Relaxed structures from a DFT study of these cases:
- rutile TiO2 with 1 Al for Ti and 1 Cl for O in 16 formula units; lowest arrangement found, stress-free
- anatase TiO2 with 1 Al for Ti and 1 Cl for O in 16 formula units; lowest arrangement found, stress-free
- α-PbO2-type TiO2 with 1 Al for Ti and 1 Cl for O in 16 formula units; lowest arrangement found, stress-free
- brookite TiO2 with 1 Al for Ti and 1 Cl for O in 16 formula units; lowest arrangement found, stress-free

They can include metastable forms, forms that only their symmetry keeps from distorting, and reference structures, such as a clean host or a free molecule. Many lattices were held, and may come from another functional. Learned potentials proposed many of the starting structures, and made any amorphous part.

A crystal, started in the rutile structure (AlTi15O31Cl), loosely relaxed in PBEsol with the lattice free:
{"group": "Fmm2", "cell": {"a": 11.803, "b": 12.871, "c": 13.297}, "sites": [["Al", "4a", 0, 0, 0.6203], ["Cl", "4a", 0, 0, 0.9735], ["O", "4a", 0, 0, 0.2871], ["O", "4a", 0, 0, 0.476], ["O", "4a", 0, 0, 0.7649], ["O", "8b", 0.25, 0.25, 0.0239], ["O", "8b", 0.25, 0.25, 0.2178], ["O", "8c", 0, 0.2481, 0.0242], ["O", "8c", 0, 0.25, 0.7185], ["O", "8d", 0.2379, 0, 0.2725], ["O", "8d", 0.2455, 0, 0.9662], ["O", "16e", 0.1242, 0.0961, 0.6214], ["O", "16e", 0.1245, 0.1527, 0.3734], ["O", "16e", 0.1246, 0.0971, 0.1271], ["O", "16e", 0.1261, 0.1512, 0.8635], ["Ti", "4a", 0, 0, 0.1518], ["Ti", "8b", 0.25, 0.25, 0.3578], ["Ti", "8c", 0, 0.2493, 0.858], ["Ti", "8d", 0.1251, 0, 0.3861], ["Ti", "8d", 0.1341, 0, 0.8431], ["Ti", "8d", 0.2429, 0, 0.112], ["Ti", "16e", 0.1251, 0.2423, 0.6131]]}

A crystal, started in the rutile structure (AlTi15O31Cl), loosely relaxed in PBEsol with the lattice free:
{"group": "Cm", "cell": {"a": 11.79, "b": 12.89, "c": 8.874, "beta": 131.54}, "sites": [["Al", "2a", 0.1016, 0, 0.4686], ["Cl", "2a", 0.3544, 0, 0.7078], ["O", "2a", 0.091, 0.5, 0.6903], ["O", "2a", 0.1014, 0, 0.6919], ["O", "2a", 0.1474, 0, 0.3003], ["O", "2a", 0.1668, 0.5, 0.3302], ["O", "2a", 0.3563, 0.5, 0.7061], ["O", "2a", 0.3969, 0.5, 0.3017], ["O", "2a", 0.4162, 0, 0.3047], ["O", "4b", 0.0976, 0.2493, 0.1946], ["O", "4b", 0.1183, 0.1494, 0.4882], ["O", "4b", 0.1294, 0.0971, 0.0041], ["O", "4b", 0.1302, 0.346, 0.5064], ["O", "4b", 0.1308, 0.4026, 0.0142], ["O", "4b", 0.1535, 0.2497, 0.8072], ["O", "4b", 0.3481, 0.2509, 0.1938], ["O", "4b", 0.3703, 0.1516, 0.4859], ["O", "4b", 0.3743, 0.4027, 0.999], ["O", "4b", 0.3772, 0.3475, 0.5042], ["O", "4b", 0.3818, 0.0974, 0.0129], ["O", "4b", 0.4044, 0.2471, 0.8074], ["Ti", "2a", 0.005, 0, 0.0129], ["Ti", "2a", 0.0273, 0.5, 0.0616], ["Ti", "2a", 0.1411, 0.5, 0.5358], ["Ti", "2a", 0.2398, 0, 0.9765], ["Ti", "2a", 0.2536, 0.5, 0.016], ["Ti", "2a", 0.3633, 0, 0.4514], ["Ti", "2a", 0.3868, 0.5, 0.52], ["Ti", "4b", 0.1179, 0.2506, 0.9887], ["Ti", "4b", 0.238, 0.2459, 0.4791], ["Ti", "4b", 0.367, 0.2504, 0.9875], ["Ti", "4b", 0.4901, 0.2527, 0.4788]]}

A crystal, started in the rutile structure (AlTi15O31Cl), loosely relaxed in PBEsol with the lattice free:
{"group": "Fmm2", "cell": {"a": 11.801, "b": 12.881, "c": 13.28}, "sites": [["Al", "4a", 0, 0, 0.3754], ["Cl", "4a", 0, 0, 0.0221], ["O", "4a", 0, 0, 0.2303], ["O", "4a", 0, 0, 0.5192], ["O", "4a", 0, 0, 0.7082], ["O", "8b", 0.25, 0.25, 0.2784], ["O", "8b", 0.25, 0.25, 0.4727], ["O", "8c", 0, 0.2474, 0.9728], ["O", "8c", 0, 0.2491, 0.2779], ["O", "8d", 0.2374, 0, 0.7229], ["O", "8d", 0.2455, 0, 0.0294], ["O", "16e", 0.1236, 0.1527, 0.6206], ["O", "16e", 0.1244, 0.0959, 0.3737], ["O", "16e", 0.1245, 0.097, 0.8684], ["O", "16e", 0.1271, 0.1515, 0.1309], ["Ti", "4a", 0, 0, 0.8437], ["Ti", "8b", 0.25, 0.25, 0.1138], ["Ti", "8c", 0, 0.2483, 0.1138], ["Ti", "8d", 0.125, 0, 0.6095], ["Ti", "8d", 0.1344, 0, 0.1526], ["Ti", "8d", 0.2429, 0, 0.8835], ["Ti", "16e", 0.125, 0.2422, 0.3672]]}

A crystal, started in the rutile structure (AlTi15O31Cl), loosely relaxed in PBEsol with the lattice free:
{"group": "Fmm2", "cell": {"a": 11.798, "b": 12.881, "c": 13.292}, "sites": [["Al", "4a", 0, 0, 0.0961], ["Cl", "4a", 0, 0, 0.2663], ["O", "4a", 0, 0, 0.4735], ["O", "4a", 0, 0, 0.7727], ["O", "4a", 0, 0, 0.9616], ["O", "8b", 0.25, 0.25, 0.0254], ["O", "8b", 0.25, 0.25, 0.2195], ["O", "8c", 0, 0.2469, 0.2198], ["O", "8c", 0, 0.2495, 0.5253], ["O", "8d", 0.2396, 0, 0.9727], ["O", "8d", 0.2476, 0, 0.2788], ["O", "16e", 0.1228, 0.0966, 0.1162], ["O", "16e", 0.1244, 0.1531, 0.8712], ["O", "16e", 0.1261, 0.1511, 0.3792], ["O", "16e", 0.1266, 0.0969, 0.6227], ["Ti", "4a", 0, 0, 0.6247], ["Ti", "8b", 0.25, 0.25, 0.3857], ["Ti", "8c", 0, 0.249, 0.3852], ["Ti", "8d", 0.1228, 0, 0.8677], ["Ti", "8d", 0.136, 0, 0.3959], ["Ti", "8d", 0.2495, 0, 0.1349], ["Ti", "16e", 0.125, 0.243, 0.1301]]}

A crystal, started in the rutile structure (AlTi15O31Cl), relaxed in PBEsol with the lattice free:
{"group": "Cm", "cell": {"a": 11.777, "b": 12.889, "c": 8.883, "beta": 131.52}, "sites": [["Al", "2a", 0.1212, 0, 0.9933], ["Cl", "2a", 0.1477, 0.5, 0.7969], ["O", "2a", 0.0844, 0.5, 0.1971], ["O", "2a", 0.113, 0, 0.2033], ["O", "2a", 0.1461, 0, 0.8024], ["O", "2a", 0.3317, 0, 0.1729], ["O", "2a", 0.3537, 0.5, 0.2096], ["O", "2a", 0.4071, 0, 0.8105], ["O", "2a", 0.4088, 0.5, 0.8187], ["O", "4b", 0.0985, 0.2526, 0.7007], ["O", "4b", 0.1206, 0.4031, 0.4923], ["O", "4b", 0.1241, 0.151, 0.9984], ["O", "4b", 0.1273, 0.097, 0.5037], ["O", "4b", 0.1298, 0.3476, 0.0166], ["O", "4b", 0.1561, 0.2495, 0.313], ["O", "4b", 0.3483, 0.2505, 0.7004], ["O", "4b", 0.371, 0.1527, 0.9971], ["O", "4b", 0.3717, 0.0972, 0.4924], ["O", "4b", 0.374, 0.4031, 0.5038], ["O", "4b", 0.3841, 0.3484, 0.0176], ["O", "4b", 0.4059, 0.2504, 0.3126], ["Ti", "2a", 0.0104, 0, 0.5208], ["Ti", "2a", 0.142, 0.5, 0.0556], ["Ti", "2a", 0.2639, 0, 0.5172], ["Ti", "2a", 0.2691, 0.5, 0.5433], ["Ti", "2a", 0.3656, 0, 0.9799], ["Ti", "2a", 0.4137, 0.5, 0.0573], ["Ti", "2a", 0.4725, 0, 0.4396], ["Ti", "4b", 0.1246, 0.2497, 0.4931], ["Ti", "4b", 0.2415, 0.2484, 0.9865], ["Ti", "4b", 0.3739, 0.2506, 0.4923], ["Ti", "4b", 0.4939, 0.2534, 0.987]]}

A crystal, started in the rutile structure (AlTi15O31Cl), relaxed in r2SCAN+rVV10 with the lattice free:
{"group": "Cm", "cell": {"a": 11.816, "b": 12.873, "c": 8.874, "beta": 131.65}, "sites": [["Al", "2a", 0.1213, 0, 0.9926], ["Cl", "2a", 0.148, 0.5, 0.7968], ["O", "2a", 0.086, 0.5, 0.1987], ["O", "2a", 0.1133, 0, 0.2027], ["O", "2a", 0.1463, 0, 0.8024], ["O", "2a", 0.3312, 0, 0.1723], ["O", "2a", 0.3546, 0.5, 0.2101], ["O", "2a", 0.4074, 0, 0.8108], ["O", "2a", 0.4098, 0.5, 0.8182], ["O", "4b", 0.0994, 0.2524, 0.7005], ["O", "4b", 0.1204, 0.403, 0.4918], ["O", "4b", 0.1245, 0.1505, 0.9983], ["O", "4b", 0.1278, 0.097, 0.5037], ["O", "4b", 0.1304, 0.3476, 0.0169], ["O", "4b", 0.1555, 0.2495, 0.3122], ["O", "4b", 0.3492, 0.2505, 0.7001], ["O", "4b", 0.3716, 0.0973, 0.4918], ["O", "4b", 0.3717, 0.1525, 0.9975], ["O", "4b", 0.3739, 0.4031, 0.503], ["O", "4b", 0.3846, 0.3484, 0.0174], ["O", "4b", 0.4054, 0.2503, 0.3118], ["Ti", "2a", 0.0095, 0, 0.5192], ["Ti", "2a", 0.1427, 0.5, 0.0567], ["Ti", "2a", 0.2639, 0, 0.5173], ["Ti", "2a", 0.268, 0.5, 0.5414], ["Ti", "2a", 0.3651, 0, 0.9796], ["Ti", "2a", 0.4144, 0.5, 0.0565], ["Ti", "2a", 0.472, 0, 0.4392], ["Ti", "4b", 0.1214, 0.2498, 0.4935], ["Ti", "4b", 0.2424, 0.248, 0.9885], ["Ti", "4b", 0.3709, 0.2505, 0.4933], ["Ti", "4b", 0.4951, 0.2535, 0.9891]]}

A crystal, started in the rutile structure (AlTi15O31Cl), relaxed in LDA with the lattice free:
{"group": "Cm", "cell": {"a": 11.698, "b": 12.79, "c": 8.785, "beta": 131.7}, "sites": [["Al", "2a", 0.1199, 0, 0.9911], ["Cl", "2a", 0.1471, 0.5, 0.7962], ["O", "2a", 0.0843, 0.5, 0.1992], ["O", "2a", 0.114, 0, 0.2033], ["O", "2a", 0.1448, 0, 0.8004], ["O", "2a", 0.3307, 0, 0.1709], ["O", "2a", 0.3533, 0.5, 0.2083], ["O", "2a", 0.4073, 0.5, 0.8169], ["O", "2a", 0.4084, 0, 0.8103], ["O", "4b", 0.0984, 0.2526, 0.6997], ["O", "4b", 0.1198, 0.4028, 0.4917], ["O", "4b", 0.1238, 0.1507, 0.9979], ["O", "4b", 0.1269, 0.0971, 0.5023], ["O", "4b", 0.1302, 0.3479, 0.0167], ["O", "4b", 0.1541, 0.2495, 0.3096], ["O", "4b", 0.3485, 0.2504, 0.6996], ["O", "4b", 0.3709, 0.1524, 0.9962], ["O", "4b", 0.3715, 0.0975, 0.4916], ["O", "4b", 0.3727, 0.4029, 0.5012], ["O", "4b", 0.3835, 0.3487, 0.017], ["O", "4b", 0.404, 0.2503, 0.3089], ["Ti", "2a", 0.008, 0, 0.5166], ["Ti", "2a", 0.1411, 0.5, 0.0552], ["Ti", "2a", 0.262, 0, 0.5148], ["Ti", "2a", 0.2662, 0.5, 0.5376], ["Ti", "2a", 0.364, 0, 0.978], ["Ti", "2a", 0.4132, 0.5, 0.0549], ["Ti", "2a", 0.472, 0, 0.4397], ["Ti", "4b", 0.1268, 0.25, 0.4976], ["Ti", "4b", 0.2466, 0.2482, 0.9963], ["Ti", "4b", 0.3765, 0.2502, 0.4976], ["Ti", "4b", 0.4987, 0.2534, 0.9961]]}

A crystal, started in the columbite structure (1 Al, 1 Cl, 31 O and 15 Ti atoms), relaxed in PBEsol with the lattice free:
48
Lattice="4.6425 5.5888 0.0257 4.4881 -5.4609 0.012 -0.0408 -0.0123 -9.7887" pbc="T T T"
O 3.278 2.132 -9.377
O 3.256 -3.39 -9.322
O 3.474 -0.612 -9.348
O 8.01 -0.536 -9.321
Ti 6.652 -1.648 -8.734
Ti 4.523 -4.472 -8.455
Ti 2.251 -1.723 -8.48
Ti 4.554 1.046 -8.494
O 5.749 -3.32 -7.657
O 5.553 -0.588 -7.7
O 5.872 2.13 -7.675
O 1.077 -0.588 -7.617
O 3.3 -2.07 -6.89
O 3.505 0.663 -6.876
Cl 3.596 3.419 -6.932
O 8.167 0.796 -6.78
Ti 4.518 -0.933 -6.046
Ti 2.233 1.732 -5.982
Ti 6.848 1.918 -6.034
Al 4.806 4.939 -5.902
O 5.802 -2.039 -5.242
O 5.619 0.733 -5.235
O 5.887 3.548 -5.21
O 1.068 0.669 -5.098
O 3.254 -3.378 -4.405
O 3.516 -0.618 -4.449
O 8.117 -0.537 -4.393
O 3.331 2.126 -4.422
Ti 2.222 -1.76 -3.679
Ti 6.916 -1.67 -3.645
Ti 4.661 1.034 -3.613
Ti 4.453 -4.454 -3.466
O 5.734 -3.34 -2.759
O 5.593 -0.579 -2.803
O 1.019 -0.643 -2.747
O 5.82 2.184 -2.743
O 3.274 -2.077 -1.987
O 3.531 0.688 -2.014
O 3.377 3.457 -1.994
O 8.071 0.758 -1.905
Ti 4.428 -0.884 -1.261
Ti 2.254 1.775 -1.179
Ti 6.825 1.92 -1.064
Ti 4.588 4.584 -1.149
O 5.716 -2.056 -0.428
O 1.061 0.649 -0.32
O 5.62 0.729 -0.306
O 5.85 3.498 -0.272

A crystal, started in the columbite structure (1 Al, 1 Cl, 31 O and 15 Ti atoms), loosely relaxed in r2SCAN+rVV10 with the lattice free:
48
Lattice="4.6361 5.5865 0.0263 4.4885 -5.4641 0.0108 -0.04 -0.0138 -9.7992" pbc="T T T"
O 3.471 -0.612 -9.358
O 3.28 2.132 -9.39
O 3.262 -3.389 -9.336
O 8.004 -0.54 -9.335
Ti 6.648 -1.655 -8.739
Ti 4.519 -4.482 -8.466
Ti 2.248 -1.723 -8.487
Ti 4.551 1.04 -8.507
O 5.743 -3.325 -7.666
O 5.555 -0.589 -7.706
O 5.87 2.126 -7.684
O 1.08 -0.586 -7.617
O 3.302 -2.077 -6.898
O 3.499 0.657 -6.885
Cl 3.594 3.421 -6.932
O 8.162 0.784 -6.784
Ti 4.515 -0.936 -6.051
Ti 2.228 1.727 -5.99
Ti 6.847 1.909 -6.044
Al 4.802 4.932 -5.906
O 5.792 -2.049 -5.244
O 5.619 0.727 -5.239
O 5.875 3.548 -5.212
O 1.067 0.66 -5.111
O 3.512 -0.616 -4.455
O 3.259 -3.374 -4.415
O 8.113 -0.539 -4.404
O 3.329 2.126 -4.426
Ti 2.218 -1.761 -3.684
Ti 6.913 -1.673 -3.65
Ti 4.655 1.033 -3.617
Ti 4.452 -4.457 -3.477
O 5.73 -3.341 -2.762
O 5.594 -0.578 -2.804
O 1.023 -0.638 -2.747
O 5.812 2.187 -2.746
O 3.277 -2.082 -1.991
O 3.525 0.681 -2.017
O 3.374 3.453 -1.997
O 8.062 0.75 -1.915
Ti 4.429 -0.89 -1.262
Ti 2.254 1.773 -1.183
Ti 6.824 1.914 -1.067
Ti 4.586 4.581 -1.149
O 5.711 -2.062 -0.422
O 1.062 0.645 -0.32
O 5.619 0.721 -0.307
O 5.84 3.49 -0.27

A crystal, started in the columbite structure (1 Al, 1 Cl, 31 O and 15 Ti atoms), loosely relaxed in LDA with the lattice free:
48
Lattice="4.5947 5.52 0.0239 4.4633 -5.4114 0.0123 -0.0391 -0.0103 -9.7178" pbc="T T T"
O 3.239 -3.355 -9.255
O 3.453 -0.605 -9.276
O 3.248 2.108 -9.314
O 7.955 -0.536 -9.24
Ti 6.597 -1.651 -8.664
Ti 4.484 -4.445 -8.401
Ti 2.235 -1.716 -8.412
Ti 4.509 1.021 -8.441
O 5.716 -3.286 -7.609
O 1.074 -0.578 -7.554
O 5.512 -0.588 -7.642
O 5.827 2.101 -7.625
Cl 3.57 3.373 -6.888
O 3.279 -2.056 -6.836
O 3.476 0.645 -6.83
O 8.106 0.772 -6.728
Ti 4.494 -0.921 -5.998
Ti 2.206 1.711 -5.955
Ti 6.795 1.895 -5.993
Al 4.76 4.877 -5.856
O 5.763 -2.03 -5.207
O 5.571 0.708 -5.206
O 5.833 3.497 -5.174
O 1.063 0.662 -5.05
O 3.234 -3.346 -4.372
O 3.494 -0.611 -4.409
O 8.059 -0.543 -4.357
O 3.303 2.101 -4.398
Ti 2.206 -1.749 -3.641
Ti 6.857 -1.674 -3.614
Ti 4.608 1.01 -3.599
Ti 4.42 -4.423 -3.444
O 5.552 -0.583 -2.782
O 5.701 -3.306 -2.75
O 1.013 -0.635 -2.72
O 5.771 2.154 -2.727
O 3.25 -2.064 -1.969
O 3.501 0.675 -2.005
O 3.339 3.408 -1.975
O 8.002 0.728 -1.888
Ti 4.408 -0.872 -1.246
Ti 2.235 1.759 -1.181
Ti 6.77 1.895 -1.068
Ti 4.547 4.532 -1.132
O 5.671 -2.052 -0.428
O 1.048 0.634 -0.321
O 5.57 0.7 -0.311
O 5.795 3.446 -0.267

A crystal, started in the brookite structure (1 Al, 1 Cl, 31 O and 15 Ti atoms), loosely relaxed in PBEsol with the lattice free:
48
Lattice="0.0294 5.4458 5.1192 0.0946 5.4946 -5.1712 -9.2193 -0.1043 0.0584" pbc="T T T"
Ti -1.111 5.056 -4.551
O -9.04 6.261 -4.213
O -4.488 6.181 -3.429
Ti -5.729 4.843 -3.253
O -2.012 4.901 -2.82
O -2.466 7.576 -2.792
O -7.05 5.989 -2.39
O -6.647 3.281 -2.35
Ti -0.947 3.324 -2.154
Ti -1.232 8.662 -1.973
Ti -3.351 5.887 -1.815
O -9.016 1.872 -1.625
O -4.63 4.587 -1.572
O -9.045 7.318 -1.626
O -4.555 1.821 -0.868
O -0.041 4.687 -0.936
O -4.411 7.335 -0.947
Ti -7.986 5.919 -0.755
Ti -5.682 8.658 -0.722
Ti -5.798 3.184 -0.617
Cl -2.29 3.358 -0.205
O -2.353 6.115 -0.181
O -2.023 8.812 -0.248
O -2.566 0.582 -0.1
O -7.108 2.082 0.241
O -6.668 4.816 0.198
O -6.961 7.522 0.178
O -6.606 10.273 0.179
Ti -3.264 7.673 0.685
Al -3.645 1.889 0.826
Ti -1.03 5.097 0.837
O -4.606 8.949 0.942
O -4.761 3.389 1.035
O -8.989 6.261 0.968
O -0.092 3.582 1.623
O -4.434 6.214 1.631
O -9.118 8.94 1.552
Ti -5.687 4.803 1.844
Ti -8.028 2.143 1.913
Ti -7.77 7.533 1.878
O -2.345 7.579 2.318
O -2.07 4.88 2.418
O -6.734 3.261 2.806
O -7.016 5.98 2.77
Ti -3.465 5.971 3.262
O -4.65 4.58 3.533
O -0.082 4.693 4.158
Ti -8.014 5.868 4.447

A crystal, started in the brookite structure (1 Al, 1 Cl, 31 O and 15 Ti atoms), loosely relaxed in PBEsol with the lattice free:
48
Lattice="-0.0306 5.4336 5.1043 -0.1006 5.5034 -5.1785 -9.2156 0.1103 -0.0626" pbc="T T T"
Ti -1.263 4.969 -4.444
O -9.195 6.421 -4.271
O -4.603 6.344 -3.522
Ti -5.945 5.071 -3.261
O -2.206 4.896 -2.782
O -2.598 7.683 -2.755
O -7.253 6.213 -2.451
O -6.759 3.412 -2.423
Al -1.346 8.894 -1.955
Ti -3.452 6.043 -1.887
Ti -1.199 3.297 -1.84
O -4.763 4.7 -1.655
O -0.14 7.531 -1.719
O -9.137 2.061 -1.637
O -0.259 4.769 -0.993
O -4.452 1.903 -0.942
Ti -8.398 6.442 -0.935
O -4.606 7.408 -0.934
Ti -5.674 3.186 -0.841
Ti -5.881 8.732 -0.687
O -2.216 8.841 -0.251
O -2.159 3.35 -0.181
O -2.581 6.086 -0.204
O -2.434 0.645 -0.135
O -7.046 2.164 0.141
O -7.254 7.718 0.107
O -6.831 10.398 0.146
Cl -6.968 4.911 0.177
Ti -3.468 7.772 0.642
Ti -1.261 4.945 0.671
Ti -3.417 2.246 0.815
O -4.729 3.576 0.913
O -9.265 6.447 0.875
O -4.808 9.038 0.922
O -0.133 3.575 1.593
O -0.153 9.016 1.626
Ti -8.041 2.41 1.717
O -4.49 6.287 1.654
Ti -8.144 7.758 1.852
Ti -5.646 4.969 2.103
O -2.129 4.847 2.41
O -2.509 7.609 2.352
O -7.083 6.141 2.748
O -6.719 3.361 2.793
Ti -3.284 6.042 3.271
O -4.631 4.659 3.594
O -0.118 4.622 4.18
Ti -8.02 5.99 4.39

A crystal, started in the brookite structure (1 Al, 1 Cl, 31 O and 15 Ti atoms), loosely relaxed in PBEsol with the lattice free:
48
Lattice="0.0144 5.4309 5.103 0.0988 5.5092 -5.1862 -9.2156 -0.0952 0.0755" pbc="T T T"
Ti -1.053 5.032 -4.525
O -9.031 6.292 -4.228
O -4.524 6.131 -3.419
Ti -5.831 4.736 -3.24
O -2.009 4.916 -2.825
O -2.45 7.575 -2.778
O -6.688 3.264 -2.359
O -7.038 6.009 -2.387
Ti -0.914 3.336 -2.152
Ti -1.168 8.711 -1.962
Ti -3.352 5.854 -1.774
O -8.979 1.898 -1.637
O -4.644 4.553 -1.563
O -9.034 7.348 -1.64
O -4.411 7.311 -0.971
O -4.558 1.826 -0.905
O -0.03 4.73 -0.926
Ti -7.935 5.966 -0.729
Ti -5.738 8.596 -0.704
Ti -5.811 3.194 -0.642
O -2.019 8.808 -0.275
Cl -2.253 3.367 -0.217
O -2.351 6.114 -0.184
O -2.552 0.548 -0.127
O -7.094 2.067 0.244
O -6.67 4.819 0.191
O -6.971 7.531 0.201
O -6.627 10.266 0.159
Ti -3.264 7.672 0.676
Ti -0.972 5.121 0.814
Ti -3.694 1.868 0.885
O -4.621 8.942 0.912
O -4.79 3.377 1.032
O -8.969 6.315 0.996
O -9.119 8.966 1.54
O -0.063 3.595 1.61
O -4.436 6.209 1.605
Ti -8.01 2.157 1.917
Ti -5.741 4.897 1.89
Al -7.843 7.523 1.878
O -2.344 7.584 2.294
O -2.061 4.868 2.386
O -7.019 5.997 2.746
O -6.735 3.255 2.81
Ti -3.435 5.916 3.245
O -4.654 4.579 3.507
O -0.09 4.676 4.134
Ti -8.018 5.893 4.425

A crystal, started in the brookite structure (1 Al, 1 Cl, 31 O and 15 Ti atoms), loosely relaxed in PBEsol with the lattice free:
48
Lattice="0.0774 5.5141 5.1756 0.0348 5.4443 -5.1014 -9.178 -0.0945 -0.0382" pbc="T T T"
Ti -1.171 4.987 -4.228
O -8.991 6.17 -4.162
O -4.437 6.173 -3.438
Ti -5.737 4.88 -3.262
O -2.475 7.403 -2.703
O -2.107 4.817 -2.645
O -6.682 3.276 -2.342
O -7.013 5.981 -2.301
Ti -1.346 8.527 -1.876
Ti -1.238 3.216 -1.786
Al -3.396 5.973 -1.812
O -9.036 1.857 -1.587
O -4.602 4.592 -1.56
O -9.096 7.194 -1.588
O -4.504 1.839 -0.908
O -4.432 7.304 -0.895
O -0.055 4.621 -0.839
Ti -5.654 3.381 -0.736
Ti -7.747 0.8 -0.601
Ti -7.995 5.891 -0.642
Ti -5.649 8.621 -0.623
O -2.439 0.524 -0.185
O -2.434 6.018 -0.164
O -2.116 3.271 -0.143
O -2.031 8.774 -0.123
O -7.034 7.572 0.236
O -6.999 2.185 0.307
O -6.63 4.838 0.251
O -6.493 10.39 0.263
Ti -3.482 2.105 0.676
Ti -1.169 4.952 0.734
Ti -3.282 7.614 0.768
O -4.63 3.493 0.998
O -9.034 6.166 1.022
O -4.599 8.913 1.015
O -0.156 3.449 1.658
O -4.398 6.213 1.696
O -0.029 9.04 1.732
Ti -5.713 4.896 1.931
Ti -7.909 7.641 1.903
Ti -7.989 2.162 1.988
O -2.104 4.774 2.441
O -2.368 7.55 2.45
O -6.665 3.305 2.793
O -6.91 6.109 2.82
Ti -3.357 5.933 3.329
O -4.615 4.597 3.57
Cl -8.916 4.428 4.107

A crystal, started in the brookite structure (1 Al, 1 Cl, 31 O and 15 Ti atoms), loosely relaxed in PBEsol with the lattice free:
48
Lattice="0.0086 5.4399 5.1201 0.0925 5.5013 -5.1853 -9.2013 -0.0851 0.075" pbc="T T T"
Ti -1.092 5.047 -4.532
O -9.033 6.29 -4.207
O -4.521 6.135 -3.403
Ti -5.819 4.757 -3.214
O -2.026 4.913 -2.829
O -2.454 7.579 -2.763
O -7.048 5.989 -2.389
O -6.657 3.266 -2.342
Ti -0.917 3.363 -2.113
Ti -1.172 8.736 -1.962
Ti -3.318 5.87 -1.734
O -9.02 1.881 -1.617
O -9.032 7.368 -1.641
O -4.634 4.573 -1.54
O -4.399 7.329 -0.958
O -4.555 1.827 -0.89
O -0.058 4.696 -0.941
Ti -7.965 5.937 -0.743
Ti -5.645 8.678 -0.728
Ti -5.787 3.191 -0.636
O -2.027 8.826 -0.255
Cl -2.266 3.392 -0.185
O -2.331 6.117 -0.154
O -2.545 0.568 -0.14
O -7.102 2.086 0.242
O -6.671 4.829 0.212
O -6.964 7.533 0.169
O -6.624 10.275 0.185
Ti -3.241 7.67 0.693
Al -1.023 5.045 0.776
Ti -3.692 1.862 0.887
O -4.616 8.948 0.934
O -4.779 3.387 1.049
O -9 6.265 0.967
O -0.078 3.62 1.613
O -4.442 6.213 1.618
O -9.126 8.976 1.571
Ti -7.884 7.466 1.806
Ti -8.034 2.214 1.92
Ti -5.725 4.874 1.882
O -2.383 7.601 2.345
O -2.042 4.902 2.368
O -6.718 3.268 2.82
O -7.02 5.984 2.795
Ti -3.371 5.931 3.204
O -4.637 4.579 3.522
O -0.095 4.682 4.172
Ti -8.007 5.905 4.481

A crystal, started in the brookite structure (1 Al, 1 Cl, 31 O and 15 Ti atoms), relaxed in PBEsol with the lattice free:
48
Lattice="-0.0514 5.4359 5.0776 -0.0889 5.5205 -5.1675 -9.2033 0.118 -0.0335" pbc="T T T"
Ti -1.307 5.022 -4.476
O -9.169 6.424 -4.282
O -4.58 6.35 -3.58
Ti -5.898 5.059 -3.326
O -2.149 4.962 -2.785
O -2.657 7.781 -2.81
O -6.771 3.443 -2.417
O -7.164 6.175 -2.416
Ti -1.174 3.278 -1.902
Ti -3.472 6.092 -1.939
O -9.144 2.031 -1.693
O -4.745 4.751 -1.675
Cl -0.293 7.277 -1.54
O -4.522 1.976 -0.994
O -4.6 7.454 -1.013
O -0.083 4.578 -0.949
Ti -5.735 3.314 -0.783
Ti -5.892 8.771 -0.782
Ti -7.867 5.923 -0.681
O -2.171 3.387 -0.251
O -2.317 8.95 -0.315
O -2.469 0.675 -0.202
O -2.55 6.138 -0.24
O -7.1 2.224 0.097
O -7.134 7.622 0.105
O -6.869 10.401 0.08
O -6.719 4.845 0.19
Ti -1.256 4.974 0.593
Ti -3.49 7.802 0.594
Ti -3.418 2.274 0.723
O -4.723 3.586 0.899
O -9.093 6.296 0.899
O -4.838 9.072 0.858
O -0.197 8.977 1.512
O -0.193 3.531 1.612
O -4.573 6.326 1.554
Ti -8.062 2.411 1.677
Ti -8.128 7.772 1.781
Ti -5.776 5.005 1.895
O -2.194 4.964 2.284
O -2.578 7.662 2.279
O -6.778 3.367 2.729
O -7.116 6.133 2.687
Al -1.416 3.56 3.137
Ti -3.454 6.087 3.197
O -4.715 4.692 3.464
O -0.196 4.651 4.09
Ti -8.067 5.995 4.322

A crystal, started in the brookite structure (1 Al, 1 Cl, 31 O and 15 Ti atoms), loosely relaxed in r2SCAN+rVV10 with the lattice free:
48
Lattice="-0.051 5.4355 5.0777 -0.0885 5.522 -5.1697 -9.2041 0.1174 -0.0335" pbc="T T T"
Ti -1.308 5.019 -4.483
O -9.173 6.426 -4.285
O -4.583 6.357 -3.58
Ti -5.897 5.062 -3.331
O -2.153 4.959 -2.79
O -2.65 7.782 -2.813
O -6.776 3.451 -2.416
O -7.16 6.181 -2.419
Ti -1.175 3.279 -1.904
Ti -3.471 6.089 -1.937
O -9.146 2.03 -1.693
O -4.741 4.746 -1.68
Cl -0.29 7.294 -1.524
O -4.526 1.971 -0.992
O -4.602 7.451 -1.014
O -0.081 4.577 -0.949
Ti -5.735 3.309 -0.784
Ti -5.893 8.771 -0.786
Ti -7.866 5.92 -0.686
O -2.176 3.395 -0.254
O -2.323 8.958 -0.326
O -2.465 0.685 -0.202
O -2.55 6.142 -0.238
O -7.097 2.217 0.102
O -7.124 7.613 0.108
O -6.876 10.392 0.077
O -6.724 4.84 0.188
Ti -1.254 4.973 0.599
Ti -3.489 7.802 0.591
Ti -3.414 2.275 0.725
O -4.719 3.591 0.896
O -9.092 6.292 0.905
O -4.835 9.077 0.853
O -0.196 8.978 1.508
O -0.197 3.53 1.614
O -4.575 6.332 1.556
Ti -8.066 2.407 1.678
Ti -8.124 7.77 1.78
Ti -5.776 5.004 1.89
O -2.197 4.954 2.288
O -2.572 7.657 2.276
O -6.783 3.376 2.727
O -7.112 6.14 2.689
Al -1.418 3.557 3.135
Ti -3.452 6.085 3.195
O -4.714 4.689 3.46
O -0.2 4.65 4.083
Ti -8.071 5.992 4.319
